Relaxed structures from a DFT study of a free-standing (001) film of 6 cation layers cut from polar orthorhombic (Pca21) ZrO2; polar axis c, 1×2 cell, with 1 × (OH⁻ added on the positive face and H⁺ added on the negative face) per 53 Å² cell

They can include metastable forms, forms that only their symmetry keeps from distorting, and reference structures, such as a clean host or a free molecule. Many lattices were held, and may come from another functional. Learned potentials proposed many of the starting structures, and made any amorphous part.

A film (2 H, 49 O and 24 Zr atoms), relaxed in r2SCAN+rVV10:
75
Lattice="5.0622 0 0 0 10.5463 0 0 0 30.2" pbc="T T F"
H 3.213 5.02 6.981
O 2.27 1.208 7.201
O 2.47 4.419 7.169
O 0.02 9.232 7.372
O 4.779 6.326 7.525
O 5.014 3.485 7.715
Zr 3.287 2.598 8.194
Zr 1.12 0.042 8.312
Zr 0.903 5.016 8.446
Zr 4.14 7.92 8.533
O 4.661 1.227 9.114
O 2.557 9.262 9.257
O 2.495 6.596 9.428
O 2.495 3.851 9.69
O 2.188 1.301 9.817
O 0.043 9.317 9.956
O 5.023 6.763 10.069
O 0.063 4.117 10.346
Zr 3.729 0.195 10.687
Zr 3.569 5.37 10.837
Zr 1.472 8.043 10.754
Zr 1.335 2.698 11.139
O 0.196 0.888 11.944
O 2.801 9.295 11.97
O 2.33 6.664 12.078
O 2.646 4.024 12.215
O 2.728 1.37 12.263
O 4.663 5.925 12.623
O 0.397 8.621 12.559
O 0.42 3.26 12.98
Zr 3.767 7.756 13.35
Zr 1.447 10.388 13.316
Zr 1.262 5.189 13.482
Zr 3.707 2.551 13.621
O 2.385 6.522 14.639
O 2.691 9.121 14.672
O 2.328 1.203 14.758
O 2.708 3.908 14.771
O 0.218 9.922 14.88
O 4.833 7.129 14.997
O 4.706 1.861 15.286
O 0.291 4.607 15.253
Zr 1.336 2.794 15.931
Zr 1.245 8.188 15.911
Zr 3.664 5.573 15.974
Zr 3.799 0.072 16.16
O 4.694 8.848 17.057
O 2.287 6.911 17.173
O 2.354 1.618 17.344
O 2.662 4.241 17.316
O 2.312 9.522 17.442
O 0.233 3.471 17.541
O 4.682 6.26 17.716
O 4.787 0.915 17.846
Zr 3.704 2.772 18.516
Zr 1.099 5.108 18.49
Zr 3.645 7.925 18.562
Zr 1.373 0.207 18.787
O 0.065 9.273 19.56
O 2.131 6.465 19.699
O 2.916 1.277 19.845
O 2.249 3.76 19.804
O 4.746 4.237 19.874
O 2.585 9.175 20.168
O 4.562 6.893 20.381
O 0.413 1.228 20.641
Zr 3.308 5.255 20.915
Zr 1.059 7.981 21.008
Zr 4.041 10.39 21.183
Zr 1.99 2.319 21.416
O 2.767 3.939 22.314
O 2.259 6.757 22.267
O 0.094 9.143 22.254
O 2.929 0.935 22.419
H 2.241 6.641 23.219

A film (2 H, 49 O and 24 Zr atoms), relaxed in r2SCAN+rVV10:
75
Lattice="5.0622 0 0 0 10.5463 0 0 0 30.3" pbc="T T F"
H 3.176 5.03 7.023
O 2.235 1.22 7.231
O 2.433 4.43 7.213
O 5.057 9.233 7.405
O 4.747 6.331 7.563
O 4.977 3.494 7.756
Zr 3.248 2.606 8.232
Zr 1.092 0.047 8.342
Zr 0.865 5.02 8.491
Zr 4.117 7.925 8.573
O 4.624 1.224 9.134
O 2.535 9.272 9.291
O 2.473 6.606 9.477
O 2.457 3.862 9.733
O 2.152 1.315 9.846
O 0.023 9.319 9.992
O 5.002 6.758 10.108
O 0.02 4.107 10.39
Zr 3.701 0.203 10.711
Zr 1.451 8.045 10.792
Zr 3.537 5.371 10.882
Zr 1.306 2.708 11.187
O 0.183 0.891 11.971
O 2.784 9.298 12.002
O 2.307 6.67 12.135
O 2.721 1.383 12.276
O 2.606 4.038 12.26
O 0.375 8.619 12.586
O 4.641 5.913 12.665
O 0.394 3.269 13.048
Zr 1.43 10.392 13.33
Zr 3.762 7.747 13.39
Zr 1.235 5.203 13.559
Zr 3.666 2.566 13.662
O 2.284 1.218 14.748
O 2.384 6.532 14.707
O 2.689 9.12 14.702
O 2.671 3.924 14.799
O 0.216 9.912 14.903
O 4.855 7.099 15.02
O 4.648 1.893 15.359
O 0.272 4.593 15.371
Zr 1.301 2.81 15.979
Zr 1.26 8.167 15.961
Zr 3.767 0.019 16.142
Zr 3.655 5.588 16.06
O 4.693 8.778 17.081
O 2.371 1.55 17.27
O 2.697 4.188 17.301
O 2.279 6.871 17.252
O 2.312 9.492 17.457
O 4.781 0.85 17.781
O 0.372 3.422 17.804
O 4.681 6.181 17.869
Zr 3.708 2.63 18.392
Zr 1.225 5.175 18.63
Zr 3.688 7.943 18.675
Zr 1.352 0.191 18.786
O 0.049 9.361 19.599
O 2.795 1.344 19.771
O 2.706 3.88 19.775
O 2.271 6.548 19.791
O 2.586 9.288 20.201
O 0.231 4.444 20.399
O 4.656 7.061 20.45
O 0.301 1.414 20.504
Zr 3.534 5.355 21.026
Zr 1.11 8.143 21.128
Zr 3.99 0.06 21.197
Zr 1.87 2.622 21.261
O 2.796 1.194 22.297
O 2.716 4.104 22.323
O 2.398 6.94 22.331
O 0.102 9.376 22.269
H 2.343 6.78 23.277

A film (2 H, 49 O and 24 Zr atoms), relaxed in r2SCAN+rVV10:
75
Lattice="5.0622 0 0 0 10.5463 0 0 0 30.5" pbc="T T F"
H 1.756 8.312 7.014
O 2.411 8.886 7.435
O 2.509 1.52 7.601
O 0.183 6.889 7.701
O 4.956 9.901 7.657
O 4.884 3.997 7.863
Zr 1.503 0.07 8.541
Zr 4.134 8.321 8.513
Zr 3.668 2.682 8.705
Zr 0.795 5.399 8.907
O 2.385 4.018 9.645
O 0.013 1.535 9.742
O 2.421 6.656 9.705
O 2.717 9.363 9.861
O 2.52 1.374 10.147
O 0.19 9.447 10.117
O 4.93 6.827 10.259
O 5.01 4.168 10.522
Zr 1.448 8.093 11.028
Zr 3.841 0.152 11.098
Zr 3.495 5.444 11.086
Zr 1.24 2.627 11.277
O 2.58 4.026 12.322
O 0.158 0.916 12.42
O 2.3 6.697 12.362
O 2.8 9.312 12.39
O 2.647 1.372 12.57
O 4.656 5.958 12.839
O 0.336 8.664 12.764
O 0.342 3.318 13.073
Zr 3.762 7.746 13.645
Zr 1.249 5.155 13.683
Zr 1.464 10.373 13.665
Zr 3.745 2.497 13.842
O 2.391 6.451 14.903
O 2.686 3.84 14.957
O 2.684 9.055 15.025
O 2.371 1.131 15.078
O 0.208 9.822 15.181
O 4.848 7.064 15.259
O 0.265 4.516 15.433
O 4.763 1.785 15.482
Zr 1.358 2.739 16.182
Zr 3.678 5.499 16.21
Zr 1.241 8.106 16.221
Zr 3.804 0.004 16.44
O 4.699 8.782 17.355
O 2.66 4.169 17.541
O 2.295 6.826 17.457
O 2.354 1.562 17.625
O 2.323 9.451 17.748
O 0.218 3.438 17.758
O 4.696 6.196 17.957
O 4.803 0.871 18.106
Zr 1.115 5.051 18.734
Zr 3.717 2.714 18.77
Zr 3.65 7.856 18.844
Zr 1.381 0.152 19.066
O 0.074 9.216 19.843
O 2.132 6.399 19.97
O 2.939 1.214 20.116
O 2.256 3.697 20.051
O 4.753 4.175 20.116
O 2.596 9.108 20.46
O 4.569 6.829 20.64
O 0.431 1.16 20.919
Zr 3.318 5.188 21.17
Zr 1.068 7.913 21.284
Zr 4.054 10.321 21.462
Zr 2.01 2.251 21.68
O 2.267 6.682 22.534
O 0.099 9.067 22.534
O 2.788 3.873 22.57
O 2.94 0.872 22.694
H 2.254 6.559 23.486

A film (2 H, 49 O and 24 Zr atoms), relaxed in r2SCAN+rVV10:
75
Lattice="5.0622 0 0 0 10.5463 0 0 0 30.2" pbc="T T F"
H 1.723 7.602 6.982
O 2.469 6.983 7.096
O 2.69 3.753 7.189
O 4.994 1.27 7.399
O 4.998 6.005 7.617
O 0.289 8.884 7.696
Zr 1.686 5.17 8.147
Zr 3.897 2.654 8.326
Zr 4.056 7.535 8.364
Zr 0.91 0.022 8.592
O 0.316 3.899 9.167
O 2.465 1.321 9.274
O 2.668 9.175 9.436
O 2.491 6.426 9.636
O 2.819 3.898 9.787
O 4.946 1.466 9.959
O 4.912 6.852 10.25
O 0.21 9.587 10.288
Zr 1.298 2.821 10.707
Zr 3.583 0.116 10.796
Zr 1.481 7.99 10.813
Zr 3.71 5.314 11.079
O 2.24 1.382 11.986
O 4.844 3.497 11.972
O 2.73 9.271 12.092
O 2.324 4.033 12.216
O 2.406 6.649 12.174
O 4.632 0.704 12.61
O 0.406 8.516 12.684
O 4.681 5.922 12.823
Zr 3.58 2.482 13.327
Zr 1.261 10.353 13.337
Zr 3.775 7.763 13.46
Zr 1.332 5.186 13.602
O 2.283 1.176 14.677
O 2.598 3.757 14.694
O 2.69 9.122 14.663
O 2.398 6.472 14.766
O 4.734 1.963 14.956
O 0.247 9.812 15.052
O 0.207 4.485 15.162
O 4.798 7.162 15.212
Zr 3.727 0.22 15.863
Zr 1.368 8.123 15.953
Zr 1.233 2.764 16.064
Zr 3.729 5.461 16.097
O 2.392 4.305 17.104
O 2.71 9.52 17.244
O 4.967 0.983 17.34
O 2.351 6.913 17.315
O 2.465 1.596 17.48
O 0.236 8.808 17.545
O 0.058 3.6 17.648
O 4.686 6.178 17.817
Zr 1.283 5.239 18.511
Zr 1.249 10.426 18.459
Zr 3.729 7.987 18.648
Zr 3.932 2.407 18.71
O 2.741 3.94 19.59
O 0.493 1.532 19.767
O 2.298 6.515 19.793
O 2.432 9.177 19.837
O 4.979 9.601 19.825
O 0.25 4.345 20.365
O 4.735 7.069 20.36
O 3.03 1.484 20.56
Zr 3.569 5.376 20.935
Zr 1.186 8.157 21.067
Zr 1.59 2.91 21.194
Zr 4.614 0.418 21.353
O 2.749 4.141 22.235
O 2.523 6.983 22.259
O 0.5 1.779 22.389
O 0.37 9.388 22.353
H 2.527 6.922 23.218

A film (2 H, 49 O and 24 Zr atoms), relaxed in r2SCAN+rVV10:
75
Lattice="5.0622 0 0 0 10.5463 0 0 0 30.3" pbc="T T F"
H 1.73 7.612 7.015
O 2.477 6.994 7.125
O 2.703 3.768 7.212
O 5.001 1.273 7.419
O 5.006 6.015 7.647
O 0.299 8.888 7.733
Zr 1.695 5.177 8.174
Zr 3.904 2.659 8.344
Zr 4.062 7.54 8.396
Zr 0.915 0.034 8.618
O 0.328 3.898 9.18
O 2.475 1.321 9.274
O 2.683 9.178 9.475
O 2.496 6.433 9.664
O 2.828 3.903 9.818
O 4.95 1.472 9.981
O 4.918 6.857 10.287
O 0.227 9.599 10.33
Zr 1.303 2.828 10.732
Zr 3.586 0.123 10.817
Zr 1.485 8 10.847
Zr 3.71 5.32 11.11
O 2.265 1.39 11.968
O 4.857 3.519 11.992
O 2.742 9.279 12.137
O 2.401 6.65 12.198
O 2.329 4.027 12.262
O 4.658 0.735 12.638
O 0.413 8.518 12.737
O 4.668 5.93 12.86
Zr 3.593 2.475 13.351
Zr 1.264 10.359 13.376
Zr 3.767 7.777 13.501
Zr 1.33 5.222 13.617
O 2.317 1.21 14.58
O 2.661 3.84 14.741
O 2.728 9.152 14.742
O 2.391 6.511 14.769
O 4.728 1.966 15.039
O 0.306 9.867 15.142
O 0.264 4.555 15.245
O 4.788 7.174 15.241
Zr 3.697 0.206 15.923
Zr 1.284 2.805 15.992
Zr 1.358 8.11 16.018
Zr 3.693 5.497 16.128
O 2.444 1.529 17.133
O 2.636 4.141 17.296
O 2.359 6.82 17.298
O 2.693 9.457 17.381
O 4.843 0.881 17.581
O 0.228 8.664 17.591
O 0.256 3.444 17.727
O 4.682 6.107 17.892
Zr 3.704 2.494 18.501
Zr 1.251 10.41 18.53
Zr 1.248 5.156 18.619
Zr 3.726 7.91 18.74
O 2.359 1.256 19.641
O 2.66 3.83 19.759
O 2.303 6.467 19.79
O 4.903 9.581 19.771
O 2.414 9.208 20.151
O 4.795 1.768 20.42
O 0.184 4.477 20.4
O 4.633 7.113 20.508
Zr 3.454 5.338 21.049
Zr 1.543 2.706 21.125
Zr 3.693 0.188 21.163
Zr 0.913 8.33 21.277
O 2.327 1.2 22.194
O 2.49 4.12 22.256
O 2.237 7.032 22.342
O 4.87 9.543 22.335
H 2.191 6.847 23.285

A film (2 H, 49 O and 24 Zr atoms), relaxed in r2SCAN+rVV10:
75
Lattice="5.0622 0 0 0 10.5463 0 0 0 31" pbc="T T F"
H 2.336 3.659 7.014
O 2.48 3.702 7.964
O 2.58 6.836 8.104
O 0.068 1.611 8.181
O 5.046 4.728 8.153
O 4.97 9.259 8.304
Zr 4.22 3.154 9.011
Zr 1.575 5.417 9.09
Zr 3.766 7.983 9.204
Zr 0.789 0.182 9.364
O 2.407 9.263 10.151
O 2.367 1.346 10.279
O 0.138 6.877 10.278
O 2.739 4.048 10.354
O 2.658 6.656 10.637
O 4.902 1.65 10.745
O 0.235 4.261 10.65
O 5.011 9.534 10.918
Zr 3.537 0.225 11.614
Zr 1.438 2.82 11.56
Zr 3.827 5.374 11.683
Zr 1.345 8.01 11.653
O 2.636 9.331 12.818
O 2.308 1.447 12.934
O 2.713 4.068 12.89
O 2.428 6.688 13.044
O 4.938 6.09 13.206
O 0.26 3.405 13.255
O 4.691 0.699 13.357
O 0.307 8.612 13.383
Zr 3.763 2.475 14.193
Zr 1.381 5.071 14.232
Zr 3.761 7.731 14.238
Zr 1.281 10.374 14.178
O 2.617 3.698 15.433
O 2.673 9.044 15.423
O 2.418 6.364 15.542
O 2.325 1.108 15.564
O 4.785 1.835 15.837
O 0.217 4.427 15.848
O 0.242 9.711 15.836
O 4.833 7.056 15.883
Zr 3.743 0.107 16.707
Zr 1.378 7.999 16.722
Zr 1.32 2.704 16.823
Zr 3.752 5.373 16.826
O 2.433 4.217 17.865
O 2.703 9.397 18.025
O 2.379 6.815 18.088
O 4.921 0.822 18.222
O 2.457 1.509 18.304
O 0.238 8.686 18.311
O 0.094 3.476 18.405
O 4.73 6.079 18.538
Zr 1.298 5.12 19.274
Zr 1.267 10.307 19.257
Zr 3.748 7.863 19.423
Zr 3.978 2.301 19.518
O 2.74 3.822 20.365
O 0.533 1.403 20.581
O 2.316 6.391 20.562
O 2.455 9.053 20.621
O 5.002 9.468 20.619
O 0.244 4.193 21.118
O 4.766 6.925 21.113
O 3.071 1.378 21.371
Zr 3.581 5.253 21.706
Zr 1.203 8.031 21.841
Zr 1.61 2.786 21.982
Zr 4.646 0.295 22.154
O 2.758 4.034 23.016
O 2.556 6.866 23.027
O 0.396 9.252 23.143
O 0.535 1.653 23.191
H 2.565 6.805 23.986
